Relaxed crystal structures

CaPdAl (Cmcm), relaxed in r2SCAN:
{"group": "Cmcm", "cell": {"a": 4.179, "b": 10.661, "c": 5.553}, "sites": [["Ca", "4c", 0, 0.287, 0.25], ["Al", "4a", 0, 0, 0], ["Pd", "4c", 0, 0.5641, 0.25]]}

CaPtAl (Cmcm), relaxed in r2SCAN:
{"group": "Cmcm", "cell": {"a": 4.084, "b": 10.73, "c": 5.561}, "sites": [["Ca", "4c", 0, 0.287, 0.25], ["Al", "4a", 0, 0, 0], ["Pt", "4c", 0, 0.5705, 0.25]]}

SrPdAl (Cmcm), relaxed in r2SCAN:
{"group": "Cmcm", "cell": {"a": 4.282, "b": 11.259, "c": 5.646}, "sites": [["Sr", "4c", 0, 0.2869, 0.25], ["Al", "4a", 0, 0, 0], ["Pd", "4c", 0, 0.5581, 0.25]]}

YbPdAl (Cmcm), relaxed in r2SCAN:
{"group": "Cmcm", "cell": {"a": 4.213, "b": 10.278, "c": 5.477}, "sites": [["Yb", "4c", 0, 0.2888, 0.25], ["Al", "4a", 0, 0, 0], ["Pd", "4c", 0, 0.5729, 0.25]]}

MgPdAl (Cmcm), relaxed in r2SCAN:
{"group": "Cmcm", "cell": {"a": 4.047, "b": 9.516, "c": 5.345}, "sites": [["Mg", "4c", 0, 0.2894, 0.25], ["Al", "4a", 0, 0, 0], ["Pd", "4c", 0, 0.5763, 0.25]]}

NaAgAl (Cmcm), relaxed in r2SCAN:
{"group": "Cmcm", "cell": {"a": 4.471, "b": 10.942, "c": 5.411}, "sites": [["Na", "4c", 0, 0.2758, 0.25], ["Al", "4a", 0, 0, 0], ["Ag", "4c", 0, 0.5425, 0.25]]}
